Relaxed structures from a DFT study of these cases:
- S in place of one Mo atom in the top plane of the Mo(100) surface
- S in place of one Mo atom 1.4 Å below the Mo(100) surface
- S in place of one Mo atom 3.0 Å below the Mo(100) surface
- S in place of one Mo atom 4.6 Å below the Mo(100) surface

They can include metastable forms, forms that only their symmetry keeps from distorting, and reference structures, such as a clean host or a free molecule. Many lattices were held, and may come from another functional. Learned potentials proposed many of the starting structures, and made any amorphous part.

A slab (55 Mo and 1 S atoms), relaxed in rev-vdW-DF2 with the first 16 atoms held:
56
Lattice="8.9059 0 0 0 8.9059 0 0 0 22.9" pbc="T T F"
Mo 2.227 0 5.5
Mo 6.679 0 5.5
Mo 0 2.227 5.5
Mo 4.453 2.227 5.5
Mo 2.227 4.453 5.5
Mo 6.679 4.453 5.5
Mo 0 6.679 5.5
Mo 4.453 6.679 5.5
Mo 0 0 7.074
Mo 4.453 0 7.074
Mo 2.227 2.227 7.074
Mo 6.679 2.227 7.074
Mo 0 4.453 7.074
Mo 4.453 4.453 7.074
Mo 2.227 6.679 7.074
Mo 6.679 6.679 7.074
Mo -0.001 2.228 8.617
Mo 4.455 2.226 8.618
Mo 2.229 4.451 8.619
Mo 6.677 4.455 8.624
Mo 0.001 6.677 8.617
Mo 4.453 6.679 8.645
Mo 2.227 8.905 8.612
Mo 6.681 8.904 8.617
Mo 2.23 2.228 10.209
Mo 6.672 2.228 10.199
Mo 4.451 4.457 10.227
Mo 8.904 4.461 10.198
Mo 2.233 6.679 10.23
Mo 6.674 6.681 10.228
Mo 4.453 8.899 10.231
Mo 8.905 8.903 10.21
Mo 4.45 2.215 11.737
Mo 0.009 6.684 11.734
Mo 2.237 8.893 11.74
Mo 0 2.226 11.767
Mo 2.237 4.453 11.769
Mo 6.669 4.462 11.78
Mo 4.446 6.688 11.8
Mo 6.68 8.895 11.764
Mo 6.654 2.212 13.321
Mo 0.011 4.483 13.318
Mo 4.444 0.053 13.409
Mo 2.227 2.194 13.361
Mo 4.437 4.423 13.408
Mo 2.175 6.691 13.411
Mo 6.714 6.698 13.408
Mo 0.028 8.905 13.367
S 4.46 6.673 14.508
Mo 2.168 0.059 14.75
Mo 6.936 0.162 14.822
Mo 4.481 2.345 14.773
Mo 8.761 2.399 14.829
Mo 2.053 4.173 14.837
Mo 8.812 6.642 14.769
Mo 6.898 4.219 14.873

A slab (55 Mo and 1 S atoms), relaxed in rev-vdW-DF2 with the first 16 atoms held:
56
Lattice="8.9059 0 0 0 8.9059 0 0 0 22.9" pbc="T T F"
Mo 2.227 0 5.5
Mo 6.679 0 5.5
Mo 0 2.227 5.5
Mo 4.453 2.227 5.5
Mo 2.227 4.453 5.5
Mo 6.679 4.453 5.5
Mo 0 6.679 5.5
Mo 4.453 6.679 5.5
Mo 0 0 7.074
Mo 4.453 0 7.074
Mo 2.227 2.227 7.074
Mo 6.679 2.227 7.074
Mo 0 4.453 7.074
Mo 4.453 4.453 7.074
Mo 2.227 6.679 7.074
Mo 6.679 6.679 7.074
Mo 6.681 0.001 8.626
Mo 0.001 2.227 8.621
Mo 4.452 2.221 8.631
Mo 2.231 4.45 8.616
Mo 6.676 4.451 8.626
Mo 4.459 6.684 8.634
Mo 8.9 6.677 8.622
Mo 2.225 8.903 8.612
Mo 2.226 2.222 10.205
Mo 6.673 2.221 10.202
Mo 4.453 4.452 10.198
Mo 8.901 4.454 10.196
Mo 2.229 6.678 10.206
Mo 6.673 6.678 10.234
Mo 4.452 8.899 10.233
Mo 8.901 8.9 10.214
Mo 0.018 6.681 11.742
Mo 2.237 8.891 11.733
Mo 0.002 2.221 11.769
Mo 4.441 2.235 11.767
Mo 2.224 4.449 11.757
Mo 6.67 4.479 11.779
Mo 4.431 6.669 11.789
Mo 6.679 8.884 11.791
Mo 6.667 2.2 13.319
Mo 4.434 4.451 13.33
Mo 8.896 4.486 13.322
Mo 2.2 6.689 13.35
Mo 2.235 2.167 13.369
Mo 6.672 6.685 13.448
Mo 0.03 8.896 13.374
Mo 4.448 8.887 13.421
Mo 8.87 6.655 14.743
Mo 2.264 8.845 14.734
Mo 4.449 2.47 14.795
Mo 8.847 2.457 14.826
Mo 2.17 4.242 14.762
Mo 6.743 4.186 14.827
Mo 6.936 0.228 14.877
S 5.22 7.499 15.281

A slab (55 Mo and 1 S atoms), relaxed in rev-vdW-DF2 with the first 16 atoms held:
56
Lattice="8.9059 0 0 0 8.9059 0 0 0 22.9" pbc="T T F"
Mo 2.227 0 5.5
Mo 6.679 0 5.5
Mo 0 2.227 5.5
Mo 4.453 2.227 5.5
Mo 2.227 4.453 5.5
Mo 6.679 4.453 5.5
Mo 0 6.679 5.5
Mo 4.453 6.679 5.5
Mo 0 0 7.074
Mo 4.453 0 7.074
Mo 2.227 2.227 7.074
Mo 6.679 2.227 7.074
Mo 0 4.453 7.074
Mo 4.453 4.453 7.074
Mo 2.227 6.679 7.074
Mo 6.679 6.679 7.074
Mo 2.229 0 8.618
Mo 6.677 0 8.618
Mo 0 2.227 8.608
Mo 4.453 2.225 8.637
Mo 2.227 4.452 8.616
Mo 6.679 4.452 8.616
Mo 0 6.678 8.635
Mo 4.453 6.68 8.635
Mo 2.23 2.225 10.213
Mo 6.676 2.225 10.213
Mo 0 4.456 10.219
Mo 4.453 4.458 10.204
Mo 2.237 6.677 10.208
Mo 6.669 6.678 10.208
Mo 0 8.899 10.202
Mo 4.453 8.898 10.219
Mo 0 2.242 11.736
Mo 4.453 2.227 11.807
Mo 2.231 4.461 11.755
Mo 6.675 4.461 11.755
Mo 0 6.673 11.795
Mo 4.453 6.666 11.809
Mo 2.223 8.894 11.762
Mo 6.683 8.894 11.762
Mo 0 0.032 13.333
Mo 4.453 8.866 13.35
Mo 2.22 2.242 13.38
Mo 6.686 2.243 13.38
Mo 0 4.448 13.409
Mo 4.453 4.467 13.364
Mo 2.214 6.672 13.374
Mo 6.692 6.672 13.373
Mo 0 2.162 14.726
Mo 2.257 4.432 14.74
Mo 6.65 4.432 14.74
Mo 4.453 2.249 14.821
Mo 0 6.866 14.777
Mo 2.268 8.866 14.794
Mo 6.639 8.866 14.794
S 4.453 0.047 15.914

A slab (55 Mo and 1 S atoms), relaxed in rev-vdW-DF2 with the first 16 atoms held:
56
Lattice="8.9059 0 0 0 8.9059 0 0 0 22.9" pbc="T T F"
Mo 2.227 0 5.5
Mo 6.679 0 5.5
Mo 0 2.227 5.5
Mo 4.453 2.227 5.5
Mo 2.227 4.453 5.5
Mo 6.679 4.453 5.5
Mo 0 6.679 5.5
Mo 4.453 6.679 5.5
Mo 0 0 7.074
Mo 4.453 0 7.074
Mo 2.227 2.227 7.074
Mo 6.679 2.227 7.074
Mo 0 4.453 7.074
Mo 4.453 4.453 7.074
Mo 2.227 6.679 7.074
Mo 6.679 6.679 7.074
Mo 6.679 0.008 8.622
Mo 0.007 2.231 8.612
Mo 4.446 2.231 8.612
Mo 6.679 4.45 8.627
Mo 0 6.674 8.626
Mo 4.453 6.674 8.626
Mo 2.227 8.9 8.62
Mo 2.227 4.462 8.652
Mo 0.002 0.007 10.189
Mo 4.451 0.007 10.191
Mo 2.226 2.222 10.213
Mo 6.679 2.231 10.228
Mo 0.009 4.444 10.227
Mo 4.444 4.444 10.23
Mo 2.226 6.686 10.207
Mo 6.679 6.677 10.196
Mo 2.227 0.052 11.755
Mo 4.46 2.224 11.762
Mo 8.899 2.226 11.759
Mo 6.679 4.479 11.783
Mo 0.017 6.676 11.764
Mo 4.436 6.676 11.763
Mo 6.681 8.903 11.752
Mo 2.226 4.399 11.892
Mo 6.678 6.69 13.33
Mo 2.227 6.812 13.33
Mo 4.521 8.89 13.312
Mo 8.844 8.894 13.306
Mo 6.68 2.273 13.356
Mo 4.475 4.439 13.424
Mo 8.881 4.44 13.415
S 2.245 2.853 13.895
Mo 2.23 0.544 14.463
Mo 6.696 0.248 14.803
Mo 4.534 2.085 14.764
Mo 8.833 2.095 14.754
Mo 6.681 4.748 14.826
Mo 4.464 6.545 14.807
Mo 8.887 6.541 14.808
Mo 2.216 4.97 14.962

A slab (55 Mo and 1 S atoms), relaxed in rev-vdW-DF2 with the first 16 atoms held:
56
Lattice="8.9059 0 0 0 8.9059 0 0 0 22.9" pbc="T T F"
Mo 2.227 0 5.5
Mo 6.679 0 5.5
Mo 0 2.227 5.5
Mo 4.453 2.227 5.5
Mo 2.227 4.453 5.5
Mo 6.679 4.453 5.5
Mo 0 6.679 5.5
Mo 4.453 6.679 5.5
Mo 0 0 7.074
Mo 4.453 0 7.074
Mo 2.227 2.227 7.074
Mo 6.679 2.227 7.074
Mo 0 4.453 7.074
Mo 4.453 4.453 7.074
Mo 2.227 6.679 7.074
Mo 6.679 6.679 7.074
Mo 6.679 0.006 8.629
Mo 0.001 2.226 8.63
Mo 4.452 2.226 8.63
Mo 2.226 4.449 8.633
Mo 6.679 4.453 8.58
Mo 0.004 6.681 8.618
Mo 4.449 6.682 8.618
Mo 2.226 8.905 8.622
Mo 2.226 2.221 10.204
Mo 6.679 2.238 10.213
Mo 4.454 4.451 10.208
Mo 8.905 4.452 10.208
Mo 2.226 6.679 10.204
Mo 6.679 6.684 10.206
Mo 0.002 8.904 10.208
Mo 4.451 8.904 10.208
S 6.679 4.477 11.338
Mo 0.029 2.187 11.808
Mo 4.424 2.187 11.807
Mo 2.226 4.446 11.776
Mo 0.033 6.71 11.781
Mo 4.42 6.709 11.781
Mo 2.226 8.894 11.775
Mo 6.679 8.896 11.757
Mo 6.679 2.177 13.348
Mo 4.484 4.459 13.342
Mo 8.874 4.459 13.343
Mo 2.226 2.194 13.399
Mo 2.226 6.658 13.402
Mo 6.679 6.673 13.361
Mo 0.002 8.89 13.41
Mo 4.45 8.889 13.411
Mo 4.485 2.434 14.789
Mo 8.873 2.437 14.79
Mo 2.228 4.309 14.77
Mo 4.493 6.691 14.753
Mo 8.862 6.693 14.753
Mo 2.225 8.803 14.783
Mo 6.68 8.808 14.767
Mo 6.68 4.185 14.855

A slab (55 Mo and 1 S atoms), relaxed in rev-vdW-DF2 with the first 16 atoms held:
56
Lattice="8.9059 0 0 0 8.9059 0 0 0 22.9" pbc="T T F"
Mo 2.227 0 5.5
Mo 6.679 0 5.5
Mo 0 2.227 5.5
Mo 4.453 2.227 5.5
Mo 2.227 4.453 5.5
Mo 6.679 4.453 5.5
Mo 0 6.679 5.5
Mo 4.453 6.679 5.5
Mo 0 0 7.074
Mo 4.453 0 7.074
Mo 2.227 2.227 7.074
Mo 6.679 2.227 7.074
Mo 0 4.453 7.074
Mo 4.453 4.453 7.074
Mo 2.227 6.679 7.074
Mo 6.679 6.679 7.074
Mo 0.008 2.22 8.62
Mo 4.457 2.22 8.615
Mo 2.237 4.45 8.612
Mo 6.69 4.449 8.618
Mo 4.454 6.672 8.612
Mo 6.677 8.898 8.613
Mo 0.004 6.704 8.652
Mo 2.21 8.902 8.654
Mo 6.681 2.217 10.191
Mo 2.254 2.262 10.193
Mo 0.003 4.446 10.203
Mo 4.47 4.438 10.211
Mo 2.281 6.624 10.2
Mo 6.646 6.663 10.194
Mo 4.466 8.901 10.206
S 0.262 8.716 10.314
Mo 0.022 2.185 11.74
Mo 6.726 8.887 11.744
Mo 4.472 2.209 11.772
Mo 2.253 4.438 11.774
Mo 6.708 4.436 11.774
Mo 0.015 6.688 11.754
Mo 4.468 6.665 11.78
Mo 2.248 8.889 11.766
Mo 2.215 2.203 13.349
Mo 0.053 4.418 13.333
Mo 6.679 6.671 13.35
Mo 4.52 8.889 13.349
Mo 6.683 2.204 13.35
Mo 4.493 4.438 13.367
Mo 2.21 6.666 13.362
Mo 0.021 8.897 13.4
Mo 4.243 2.189 14.79
Mo 8.69 2.232 14.809
Mo 2.457 4.436 14.792
Mo 6.954 4.437 14.801
Mo 8.69 6.639 14.799
Mo 4.241 6.681 14.793
Mo 2.46 8.899 14.792
Mo 6.931 8.889 14.819
